Relaxed structures from a DFT study of one Pd atom on free-standing monolayer h-BN with a single B vacancy, at 2% biaxial tension

They can include metastable forms and reference structures, such as a clean host or a free molecule. Learned potentials proposed many of the starting structures, and made any amorphous part.

A slab (B35N36Pd, net moment 1 μB), relaxed in r2SCAN+rVV10:
72
Lattice="15.2964 0 0 -7.6482 13.247 0 0 0 14" pbc="T T F"
B 7.646 0.002 6.328
N 7.65 1.473 6.34
B 6.38 2.212 6.348
N 6.379 3.681 6.347
B 0.001 4.444 6.346
B 2.566 4.444 6.333
B 5.106 4.418 6.34
B 7.652 4.414 6.348
N -2.555 5.899 6.324
N -0.003 5.908 6.313
N 2.552 5.904 6.31
N 5.1 5.887 6.328
N 7.649 5.883 6.348
N 10.197 5.885 6.342
B -1.28 6.633 6.314
B 1.273 6.634 6.306
B 3.824 6.623 6.314
B 6.374 6.617 6.341
B 11.469 6.624 6.33
N -3.823 8.091 6.328
N -1.279 8.101 6.31
N 1.266 8.099 6.302
N 3.81 8.083 6.31
B -2.551 8.831 6.32
B -0.007 8.834 6.306
B 2.538 8.826 6.306
B 5.081 8.803 6.334
N -2.547 10.301 6.327
N -0.008 10.303 6.31
N 2.529 10.294 6.313
B -1.276 11.04 6.319
B 1.262 11.037 6.313
B 3.798 11.022 6.346
N -1.27 12.511 6.326
N 1.26 12.508 6.323
B 2.527 13.245 6.349
B 5.116 0.006 6.351
N 5.108 1.477 6.366
N 10.195 1.471 6.373
B 3.836 2.219 6.4
B 8.925 2.208 6.354
B 11.475 2.205 6.416
N -1.284 3.722 6.371
N 1.296 3.737 6.356
N 3.833 3.691 6.355
N 8.924 3.679 6.355
N 11.472 3.681 6.374
B -2.559 4.434 6.35
B 10.198 4.413 6.354
B 8.922 6.616 6.35
N 6.368 8.083 6.357
N 8.922 8.085 6.368
B 7.643 8.816 6.403
B 10.2 8.814 6.353
N -5.083 10.279 6.381
N 5.058 10.255 6.357
B -3.815 11.034 6.363
N -3.794 12.509 6.379
N 3.779 12.497 6.37
B 2.602 0.013 6.523
N 2.566 1.491 6.498
N 12.748 1.47 6.512
B -1.282 2.259 6.523
B 1.304 2.284 6.516
N 7.639 10.282 6.502
B 6.319 10.977 6.518
B 8.936 10.989 6.524
B 5.047 13.225 6.524
N 0.026 1.7 6.716
N -6.205 12.417 6.723
N 6.183 12.374 6.718
Pd -7.615 13.233 7.698

A slab (B35N36Pd, net moment 1 μB), relaxed in r2SCAN+rVV10:
72
Lattice="15.2964 0 0 -7.6482 13.247 0 0 0 14" pbc="T T F"
B 7.648 0.002 6.328
N 7.644 1.473 6.34
B 8.915 2.211 6.348
N 8.916 3.68 6.347
B -0.004 4.446 6.346
B 2.556 4.435 6.349
B 7.642 4.413 6.347
B 10.189 4.418 6.34
B 12.729 4.445 6.333
N -2.555 5.905 6.309
N 0 5.909 6.312
N 2.552 5.901 6.322
N 5.096 5.884 6.339
N 7.644 5.882 6.346
N 10.194 5.886 6.327
B -1.276 6.635 6.305
B 1.277 6.634 6.312
B 3.825 6.624 6.327
B 6.371 6.615 6.347
B 8.92 6.616 6.34
B 11.47 6.623 6.313
N -3.814 8.084 6.31
N -1.269 8.1 6.302
N 1.277 8.102 6.309
N 3.82 8.091 6.325
B -2.542 8.827 6.306
B 0.003 8.835 6.305
B 2.549 8.831 6.318
B 10.212 8.802 6.334
N -2.532 10.295 6.313
N 0.005 10.304 6.309
N 2.544 10.301 6.325
B -3.802 11.023 6.348
B -1.266 11.038 6.313
B 1.273 11.04 6.318
N -1.264 12.509 6.323
N 1.268 12.512 6.326
B 10.179 0.006 6.351
N 5.098 1.471 6.374
N 10.187 1.477 6.366
B 3.818 2.206 6.416
B 6.369 2.208 6.353
B 11.459 2.219 6.402
N -1.298 3.738 6.357
N 1.282 3.724 6.371
N 3.822 3.681 6.373
N 6.369 3.678 6.353
N 11.461 3.69 6.356
B 5.096 4.413 6.353
N 6.371 8.084 6.365
N 8.925 8.082 6.356
B 5.093 8.812 6.35
B 7.65 8.814 6.401
N -5.062 10.256 6.358
N 5.08 10.278 6.379
B 3.812 11.033 6.362
N -3.785 12.497 6.373
N 3.793 12.509 6.379
B -2.531 13.245 6.351
B 12.694 0.013 6.523
N 2.545 1.471 6.513
N 12.73 1.49 6.5
B -1.304 2.285 6.517
B 1.279 2.262 6.524
N 7.654 10.279 6.5
B -6.324 10.975 6.518
B 6.357 10.986 6.523
B -5.053 13.227 6.525
N -0.026 1.704 6.718
N -6.19 12.374 6.72
N 6.205 12.413 6.722
Pd 7.616 13.226 7.698
